Relaxed structures from a DFT study of Al on Si's site at the stacking fault on (110) in WSi2 (I4/mmm)

They can include metastable forms and reference structures, such as a clean host or a free molecule. Learned potentials proposed many of the starting structures, and made any amorphous part.

A guest at one site (AlSi87W44), relaxed in r2SCAN:
132
Lattice="9.0289 0 0 4.4602 7.8503 0 -2.2572 0 24.9182" pbc="T T T"
Si 1.114 0.649 1.168
Si 5.628 0.649 1.168
W 3.372 1.963 1.168
W 7.886 1.963 1.168
Si 5.63 3.277 1.168
Si 10.145 3.278 1.168
Si 3.344 4.574 1.168
Si 7.858 4.574 1.168
W 5.602 5.889 1.168
W 10.116 5.888 1.168
Si 7.861 7.203 1.168
Si 12.375 7.203 1.168
W 0 0.002 3.438
W 4.514 0.002 3.437
Si 2.259 1.316 3.438
Si 6.774 1.316 3.438
Si 4.485 2.611 3.438
Si 9 2.612 3.438
W 2.23 3.926 3.437
W 6.745 3.926 3.437
Si 4.49 5.241 3.438
Si 9.004 5.242 3.438
Si 6.716 6.537 3.439
Si 11.23 6.537 3.439
Si 1.112 0.648 5.708
Si 5.626 0.648 5.709
W 3.373 1.964 5.709
W 7.886 1.965 5.71
Si 5.634 3.281 5.707
Si 10.149 3.281 5.707
Si 3.342 4.574 5.707
Si 7.856 4.574 5.709
W 5.603 5.889 5.709
W 10.117 5.891 5.708
Si 7.864 7.206 5.71
Si 12.378 7.206 5.71
W 0.002 0.001 7.975
W 4.513 0.001 7.98
Si 2.258 1.312 7.977
Si 6.774 1.312 7.982
Si 4.485 2.618 7.974
Si 9.001 2.613 7.976
W 2.231 3.93 7.971
W 6.746 3.929 7.98
Si 4.491 5.241 7.979
Si 9.007 5.24 7.977
Si 6.715 6.542 7.984
Si 11.23 6.542 7.979
W 3.371 1.983 10.204
W 7.888 1.959 10.221
Si 1.091 3.283 10.237
Si 5.605 3.283 10.242
Si 3.372 4.572 10.244
Si 7.894 4.565 10.239
W 5.598 5.891 10.236
W 10.129 5.885 10.229
Si 3.322 7.207 10.241
Si 1.153 0.65 10.259
Si 5.643 0.65 10.259
Si 7.835 7.207 10.252
Al 3.398 0.645 12.481
Si 7.912 0.646 12.47
W 1.078 1.982 12.476
W 5.665 1.979 12.479
Si 3.348 3.265 12.466
Si 7.87 3.273 12.467
Si 5.63 4.569 12.47
Si 10.143 4.569 12.469
W 7.864 5.847 12.464
W 3.349 5.885 12.477
Si 5.588 7.208 12.477
Si 10.093 7.202 12.47
Si -0.004 1.312 14.738
Si 4.523 1.31 14.725
Si 2.23 2.601 14.722
Si 6.744 2.612 14.736
W 4.484 3.927 14.732
W 9.004 3.927 14.745
Si 2.231 5.234 14.738
Si 6.747 5.232 14.733
Si 4.456 6.535 14.738
Si 8.962 6.546 14.72
W 11.235 7.842 14.739
W 6.698 7.838 14.767
Si -1.146 0.643 17.006
Si 3.369 0.646 17.006
W 1.114 1.962 17.006
W 5.629 1.961 17.003
Si 3.374 3.276 17.001
Si 7.89 3.278 17.006
Si 1.082 4.57 17.003
Si 5.597 4.57 17.004
W 3.343 5.883 17.01
W 7.859 5.886 17.007
Si 5.603 7.201 17.004
Si 10.118 7.2 17.002
W 6.77 -0.001 19.277
Si 0.002 1.314 19.273
Si 4.515 1.314 19.274
Si 2.227 2.609 19.274
Si 6.742 2.609 19.274
W 4.487 3.923 19.277
W 9.001 3.924 19.279
Si 2.23 5.238 19.274
Si 6.746 5.239 19.273
Si 4.457 6.534 19.275
Si 8.971 6.534 19.274
W 6.716 7.849 19.279
Si -1.144 0.648 21.544
Si 3.37 0.648 21.544
W 1.114 1.962 21.547
W 5.629 1.962 21.547
Si 3.373 3.276 21.545
Si 7.887 3.276 21.545
Si 1.086 4.573 21.545
Si 5.601 4.573 21.544
W 3.344 5.887 21.547
W 7.859 5.887 21.547
Si 5.603 7.202 21.545
Si 10.117 7.202 21.545
W 2.257 0 23.817
W 6.771 0 23.817
Si 0.001 1.314 23.815
Si 4.515 1.314 23.815
Si 2.228 2.611 23.815
Si 6.743 2.611 23.815
W 4.487 3.925 23.817
W 9.001 3.925 23.817
Si 2.231 5.24 23.816
Si 6.745 5.24 23.815
Si 4.458 6.536 23.815
Si 8.973 6.536 23.815

A guest at one site (AlSi87W44), relaxed in r2SCAN:
132
Lattice="9.0289 0 0 4.4602 7.8503 0 -2.2572 0 24.9182" pbc="T T T"
Si 1.114 0.647 1.168
Si 5.628 0.647 1.169
W 3.372 1.962 1.163
W 7.886 1.963 1.164
Si 5.631 3.276 1.169
Si 10.146 3.276 1.17
Si 3.344 4.573 1.169
Si 7.859 4.573 1.169
W 5.603 5.886 1.164
W 10.117 5.887 1.162
Si 7.861 7.202 1.17
Si 12.375 7.201 1.169
Si 2.258 1.313 3.441
Si 6.773 1.313 3.441
Si 4.487 2.611 3.437
Si 9.001 2.609 3.439
W 2.23 3.928 3.433
W 6.745 3.925 3.436
Si 4.488 5.24 3.442
Si 9.005 5.24 3.439
Si 6.715 6.536 3.439
Si 11.23 6.535 3.441
W 4.459 7.849 3.43
W 8.977 7.848 3.433
Si 1.112 0.646 5.709
Si 5.617 0.658 5.723
W 3.354 1.951 5.677
W 7.89 1.96 5.706
Si 5.638 3.281 5.716
Si 10.144 3.28 5.708
Si 3.347 4.558 5.724
Si 7.859 4.573 5.709
W 5.602 5.891 5.707
W 10.121 5.891 5.704
Si 7.862 7.2 5.708
Si 12.378 7.203 5.706
W 0.008 0.004 7.985
Si 2.289 1.328 7.978
Si 6.778 1.319 7.978
Al 4.505 2.622 7.975
Si 9.005 2.61 7.979
W 2.198 3.945 7.987
W 6.775 3.944 7.99
Si 4.5 5.233 7.981
Si 9.009 5.24 7.979
Si 6.715 6.543 7.979
Si 11.236 6.54 7.979
W 8.974 7.809 7.987
Si 1.141 0.648 10.241
Si 5.647 0.656 10.229
W 7.892 1.959 10.246
Si 1.087 3.277 10.246
Si 5.601 3.28 10.235
Si 3.376 4.562 10.228
Si 7.893 4.569 10.244
W 5.598 5.894 10.249
Si 3.318 7.204 10.245
Si 7.829 7.204 10.243
W 3.356 1.953 10.28
W 10.122 5.889 10.251
Si 3.399 0.64 12.474
Si 7.911 0.645 12.469
W 1.107 1.964 12.488
W 5.63 1.963 12.48
Si 3.34 3.287 12.47
Si 7.86 3.278 12.469
Si 5.627 4.568 12.466
Si 10.143 4.57 12.47
W 3.343 5.888 12.483
W 7.858 5.885 12.479
Si 5.571 7.207 12.468
Si 10.09 7.209 12.464
W 2.257 0 14.73
W 6.77 0 14.732
Si 0.001 1.313 14.734
Si 4.516 1.314 14.733
Si 2.226 2.614 14.734
Si 6.74 2.613 14.733
W 4.486 3.926 14.731
W 9.001 3.927 14.733
Si 2.231 5.239 14.734
Si 6.746 5.238 14.732
Si 4.456 6.538 14.733
Si 8.972 6.538 14.733
Si -1.148 0.646 17.004
Si 3.367 0.647 17.004
W 1.114 1.962 17
W 5.628 1.963 17
Si 3.375 3.279 17.004
Si 7.89 3.279 17.004
Si 1.083 4.572 17.004
Si 5.597 4.572 17.004
W 3.344 5.888 17
W 7.858 5.888 17
Si 5.605 7.204 17.004
Si 10.119 7.204 17.004
W 2.256 0 19.272
W 6.771 0 19.272
Si 0.001 1.315 19.274
Si 4.516 1.315 19.274
Si 2.227 2.61 19.274
Si 6.741 2.61 19.274
W 4.486 3.925 19.272
W 9.001 3.925 19.272
Si 2.231 5.24 19.274
Si 6.746 5.24 19.274
Si 4.457 6.535 19.274
Si 8.972 6.535 19.274
Si -1.144 0.648 21.545
Si 3.371 0.648 21.545
W 1.115 1.962 21.542
W 5.629 1.962 21.542
Si 3.373 3.276 21.545
Si 7.888 3.276 21.545
Si 1.086 4.573 21.545
Si 5.601 4.573 21.545
W 3.345 5.887 21.542
W 7.859 5.887 21.542
Si 5.603 7.202 21.545
Si 10.117 7.202 21.545
W 2.257 -0.001 23.812
W 6.771 -0.001 23.812
Si 0.001 1.314 23.816
Si 4.516 1.314 23.816
Si 2.229 2.61 23.816
Si 6.743 2.61 23.816
W 4.487 3.925 23.812
W 9.002 3.924 23.812
Si 2.231 5.239 23.816
Si 6.746 5.239 23.816
Si 4.459 6.535 23.816
Si 8.973 6.535 23.816

A guest at one site (AlSi87W44), relaxed in r2SCAN:
132
Lattice="9.0289 0 0 4.4602 7.8503 0 -2.2572 0 24.9182" pbc="T T T"
Si 1.115 0.648 1.167
Si 5.629 0.647 1.168
W 3.372 1.962 1.164
W 7.886 1.965 1.161
Si 5.632 3.277 1.168
Si 10.143 3.276 1.171
Si 3.343 4.574 1.168
Si 7.858 4.573 1.171
W 5.604 5.885 1.161
W 10.115 5.886 1.158
Si 7.86 7.199 1.171
Si 12.374 7.201 1.171
Si 2.263 1.317 3.446
Si 6.77 1.315 3.438
Si 4.489 2.612 3.439
W 2.229 3.929 3.432
W 6.749 3.927 3.429
Si 4.488 5.236 3.438
Si 9.003 5.239 3.436
Si 11.23 6.535 3.44
W 4.441 7.839 3.403
W 8.977 7.847 3.433
Si 9.004 2.596 3.453
Si 6.706 6.546 3.454
Si 5.631 0.644 5.709
Al 1.131 0.658 5.711
W 3.403 1.98 5.717
W 7.853 1.982 5.717
Si 5.637 3.28 5.709
Si 10.156 3.274 5.709
Si 3.342 4.576 5.709
Si 7.861 4.574 5.709
W 5.602 5.848 5.718
W 10.123 5.891 5.717
Si 7.864 7.212 5.708
Si 12.405 7.219 5.71
Si 2.264 1.314 7.973
Si 6.77 1.312 7.98
Si 4.488 2.614 7.981
Si 9.003 2.599 7.966
W 2.228 3.927 7.998
W 6.749 3.926 8.001
Si 4.488 5.234 7.981
Si 9.004 5.237 7.981
Si 6.706 6.546 7.967
Si 11.228 6.536 7.979
W 4.439 7.838 8.031
W 8.976 7.848 7.997
Si 1.146 0.645 10.245
Si 5.658 0.644 10.244
W 3.373 1.963 10.245
W 7.885 1.965 10.25
Si 1.084 3.28 10.238
Si 5.603 3.28 10.243
Si 3.373 4.571 10.244
Si 7.887 4.571 10.241
W 5.606 5.885 10.249
Si 3.314 7.205 10.238
Si 7.83 7.203 10.239
W 10.115 5.887 10.25
Si 3.399 0.644 12.468
Si 7.914 0.644 12.467
W 1.115 1.962 12.478
W 5.628 1.963 12.48
Si 3.345 3.28 12.468
Si 7.859 3.282 12.468
Si 5.629 4.57 12.468
Si 10.144 4.568 12.468
W 3.345 5.888 12.478
W 7.859 5.888 12.48
Si 5.575 7.205 12.468
Si 10.088 7.206 12.469
W 2.257 0.001 14.729
W 6.772 0.001 14.728
Si 0.002 1.313 14.732
Si 4.516 1.313 14.733
Si 2.227 2.613 14.733
Si 6.742 2.613 14.733
W 4.487 3.926 14.729
W 9.002 3.926 14.728
Si 2.232 5.239 14.732
Si 6.746 5.239 14.733
Si 4.457 6.538 14.733
Si 8.971 6.539 14.733
Si -1.147 0.647 17.004
Si 3.367 0.647 17.004
W 1.114 1.963 16.997
W 5.629 1.963 16.997
Si 3.375 3.279 17.004
Si 7.89 3.279 17.004
Si 1.083 4.572 17.004
Si 5.597 4.572 17.004
W 3.344 5.888 16.997
W 7.859 5.888 16.997
Si 5.605 7.205 17.003
Si 10.12 7.205 17.003
W 2.257 0 19.27
W 6.771 0 19.27
Si 0.001 1.315 19.274
Si 4.516 1.315 19.274
Si 2.227 2.611 19.274
Si 6.742 2.611 19.274
W 4.487 3.925 19.27
W 9.001 3.926 19.27
Si 2.232 5.241 19.274
Si 6.746 5.241 19.274
Si 4.457 6.536 19.274
Si 8.972 6.536 19.274
Si -1.144 0.648 21.546
Si 3.371 0.648 21.545
W 1.115 1.962 21.539
W 5.629 1.962 21.539
Si 3.373 3.277 21.545
Si 7.888 3.277 21.545
Si 1.087 4.573 21.545
Si 5.601 4.573 21.545
W 3.345 5.888 21.539
W 7.859 5.888 21.54
Si 5.603 7.202 21.545
Si 10.118 7.202 21.545
W 2.257 0 23.81
W 6.772 0 23.809
Si 0.001 1.314 23.816
Si 4.516 1.314 23.817
Si 2.229 2.611 23.816
Si 6.743 2.61 23.817
W 4.487 3.925 23.808
W 9.002 3.924 23.81
Si 2.232 5.24 23.817
Si 6.745 5.239 23.817
Si 4.459 6.535 23.817
Si 8.973 6.536 23.815

A guest at one site (AlSi87W44), relaxed in r2SCAN:
132
Lattice="9.0289 0 0 4.4602 7.8503 0 -2.2572 0 24.9182" pbc="T T T"
Si 5.634 0.646 1.168
Al 1.133 0.658 1.168
W 3.402 1.979 1.17
W 7.853 1.982 1.17
Si 5.635 3.278 1.168
Si 10.154 3.272 1.168
Si 3.346 4.577 1.168
Si 7.864 4.576 1.168
W 5.603 5.847 1.17
W 10.124 5.891 1.17
Si 7.862 7.21 1.168
Si 12.401 7.216 1.168
Si 2.264 1.316 3.432
Si 6.771 1.314 3.439
Si 4.489 2.611 3.44
Si 9.005 2.596 3.425
Si 4.488 5.236 3.439
Si 9.004 5.238 3.441
Si 6.707 6.545 3.425
Si 11.23 6.534 3.439
W 2.23 3.928 3.451
W 6.749 3.927 3.455
W 4.442 7.838 3.481
W 8.978 7.846 3.451
Si 1.113 0.646 5.711
Si 5.627 0.644 5.709
W 3.373 1.962 5.722
W 7.887 1.964 5.726
Si 5.635 3.278 5.708
Si 10.146 3.278 5.705
Si 3.341 4.572 5.709
Si 7.856 4.57 5.707
W 5.605 5.885 5.726
W 10.116 5.886 5.728
Si 7.863 7.201 5.705
Si 12.378 7.202 5.707
W 4.514 0 7.994
Si 2.26 1.312 7.979
Si 6.775 1.312 7.978
Si 4.485 2.612 7.979
Si 8.999 2.612 7.979
W 2.23 3.923 7.994
W 6.744 3.924 7.995
Si 4.49 5.237 7.978
Si 9.004 5.237 7.979
Si 6.715 6.537 7.979
Si 11.229 6.537 7.98
W 4.46 7.849 7.995
Si 1.142 0.646 10.243
Si 5.657 0.646 10.243
W 3.372 1.963 10.243
W 7.887 1.963 10.243
Si 1.087 3.28 10.243
Si 5.601 3.28 10.242
Si 3.372 4.571 10.243
Si 7.887 4.571 10.243
W 5.602 5.888 10.243
W 10.116 5.888 10.243
Si 3.317 7.205 10.243
Si 7.832 7.205 10.243
Si 3.399 0.645 12.47
Si 7.913 0.645 12.47
W 1.114 1.963 12.475
W 5.629 1.963 12.475
Si 3.344 3.28 12.469
Si 7.858 3.28 12.469
Si 5.629 4.571 12.47
Si 10.143 4.571 12.47
W 3.344 5.888 12.475
W 7.858 5.888 12.475
Si 5.574 7.206 12.469
Si 10.088 7.206 12.469
W 2.257 0.001 14.724
W 6.771 0.001 14.724
Si 0.001 1.314 14.733
Si 4.516 1.314 14.733
Si 2.227 2.614 14.734
Si 6.741 2.614 14.734
W 4.487 3.926 14.724
W 9.001 3.927 14.724
Si 2.231 5.239 14.733
Si 6.746 5.239 14.733
Si 4.457 6.539 14.734
Si 8.971 6.539 14.734
Si -1.148 0.647 17.005
Si 3.367 0.647 17.005
W 1.114 1.963 16.993
W 5.628 1.963 16.993
Si 3.375 3.28 17.004
Si 7.89 3.28 17.004
Si 1.083 4.572 17.005
Si 5.597 4.572 17.004
W 3.344 5.889 16.993
W 7.858 5.888 16.993
Si 5.605 7.205 17.004
Si 10.12 7.205 17.004
W 2.256 0.001 19.265
W 6.771 0 19.264
Si 0.001 1.315 19.274
Si 4.516 1.315 19.275
Si 2.227 2.611 19.275
Si 6.741 2.611 19.275
W 4.486 3.925 19.264
W 9.001 3.925 19.265
Si 2.232 5.241 19.275
Si 6.745 5.24 19.275
Si 4.457 6.536 19.275
Si 8.972 6.536 19.274
Si -1.143 0.649 21.543
Si 3.371 0.647 21.544
W 1.115 1.963 21.537
W 5.629 1.965 21.534
Si 3.374 3.277 21.545
Si 7.886 3.277 21.548
Si 1.086 4.574 21.544
Si 5.601 4.573 21.547
W 3.347 5.886 21.534
W 7.858 5.887 21.531
Si 5.602 7.2 21.548
Si 10.117 7.201 21.547
Si 0.005 1.316 23.822
Si 4.512 1.314 23.815
Si 2.232 2.612 23.815
Si 6.748 2.597 23.83
W 4.492 3.927 23.802
W 9.001 3.928 23.806
Si 2.23 5.236 23.815
Si 6.745 5.238 23.813
Si 4.45 6.546 23.83
Si 8.974 6.535 23.816
W 6.72 7.847 23.806
W 11.213 7.839 23.776

A guest at one site (AlSi87W44), relaxed in r2SCAN:
132
Lattice="9.0289 0 0 4.4602 7.8503 0 -2.2572 0 24.9182" pbc="T T T"
Si 1.114 0.647 1.168
Si 5.619 0.657 1.154
W 3.354 1.95 1.209
W 7.89 1.958 1.179
Si 5.635 3.278 1.161
Si 10.142 3.276 1.169
Si 3.349 4.559 1.154
Si 7.862 4.574 1.169
W 5.601 5.89 1.179
W 10.121 5.889 1.183
Si 7.86 7.197 1.169
Si 12.375 7.2 1.17
Si 2.259 1.313 3.436
Si 6.773 1.312 3.436
Si 4.487 2.609 3.441
Si 9.001 2.608 3.439
W 6.745 3.924 3.448
Si 4.488 5.239 3.436
Si 9.005 5.239 3.438
Si 6.715 6.535 3.439
Si 11.23 6.534 3.437
W 2.23 3.927 3.451
W 4.459 7.848 3.454
W 8.977 7.847 3.451
Si 1.111 0.645 5.709
Si 5.626 0.645 5.708
W 3.373 1.962 5.724
W 7.887 1.962 5.722
Si 5.634 3.278 5.708
Si 10.149 3.278 5.707
Si 3.341 4.571 5.708
Si 7.856 4.571 5.708
W 5.603 5.886 5.722
W 10.117 5.887 5.724
Si 7.864 7.203 5.707
Si 12.378 7.202 5.708
Si 2.259 1.312 7.98
Si 6.774 1.312 7.979
Si 4.485 2.612 7.979
Si 8.999 2.612 7.979
W 2.23 3.924 7.991
W 6.744 3.924 7.991
Si 4.49 5.237 7.979
Si 9.004 5.237 7.979
Si 6.715 6.537 7.979
Si 11.229 6.537 7.979
W 4.46 7.849 7.991
W 8.974 7.849 7.991
Si 1.142 0.646 10.244
Si 5.657 0.646 10.243
W 3.372 1.963 10.24
W 7.887 1.963 10.241
Si 1.087 3.28 10.243
Si 5.602 3.28 10.243
Si 3.372 4.571 10.244
Si 7.887 4.571 10.244
W 5.602 5.888 10.241
W 10.116 5.888 10.24
Si 3.317 7.205 10.243
Si 7.832 7.205 10.243
Si 3.399 0.646 12.47
Si 7.913 0.646 12.47
W 1.114 1.963 12.473
W 5.628 1.963 12.472
Si 3.344 3.28 12.469
Si 7.858 3.28 12.469
Si 5.629 4.571 12.47
Si 10.144 4.571 12.47
W 3.344 5.888 12.472
W 7.859 5.888 12.472
Si 5.574 7.206 12.469
Si 10.089 7.206 12.469
W 2.257 0.002 14.722
W 6.771 0.002 14.722
Si 0.001 1.314 14.733
Si 4.516 1.314 14.734
Si 2.227 2.614 14.734
Si 6.741 2.614 14.734
W 4.487 3.927 14.722
W 9.001 3.927 14.722
Si 2.232 5.239 14.734
Si 6.746 5.239 14.734
Si 4.457 6.539 14.734
Si 8.971 6.539 14.734
Si -1.148 0.648 17.004
Si 3.367 0.647 17.005
W 1.114 1.964 16.989
W 5.628 1.964 16.991
Si 3.375 3.28 17.004
Si 7.89 3.28 17.006
Si 1.083 4.573 17.005
Si 5.597 4.573 17.005
W 3.344 5.888 16.991
W 7.858 5.889 16.989
Si 5.606 7.206 17.005
Si 10.119 7.205 17.005
W 6.77 0 19.259
Si 0 1.315 19.276
Si 4.515 1.314 19.277
Si 2.228 2.611 19.272
Si 6.742 2.61 19.274
W 4.487 3.926 19.265
W 9 3.928 19.262
Si 2.229 5.241 19.277
Si 6.747 5.241 19.274
Si 4.457 6.537 19.274
Si 8.972 6.536 19.276
W 6.719 7.849 19.262
Si -1.143 0.648 21.545
W 1.096 1.951 21.504
W 5.632 1.959 21.534
Si 7.884 3.277 21.544
Si 5.604 4.575 21.544
W 3.344 5.891 21.534
W 7.864 5.89 21.53
Si 5.602 7.199 21.544
Si 10.117 7.201 21.542
Si 3.362 0.659 21.559
Si 3.377 3.279 21.552
Si 1.091 4.56 21.559
W 6.778 0.003 23.816
Si 0.027 1.328 23.816
Si 4.516 1.323 23.816
Al 2.248 2.621 23.816
Si 6.748 2.608 23.815
W 4.517 3.942 23.816
W 8.967 3.944 23.815
Si 2.24 5.234 23.816
Si 6.75 5.241 23.816
Si 4.46 6.54 23.815
Si 8.979 6.538 23.815
W 6.718 7.809 23.816
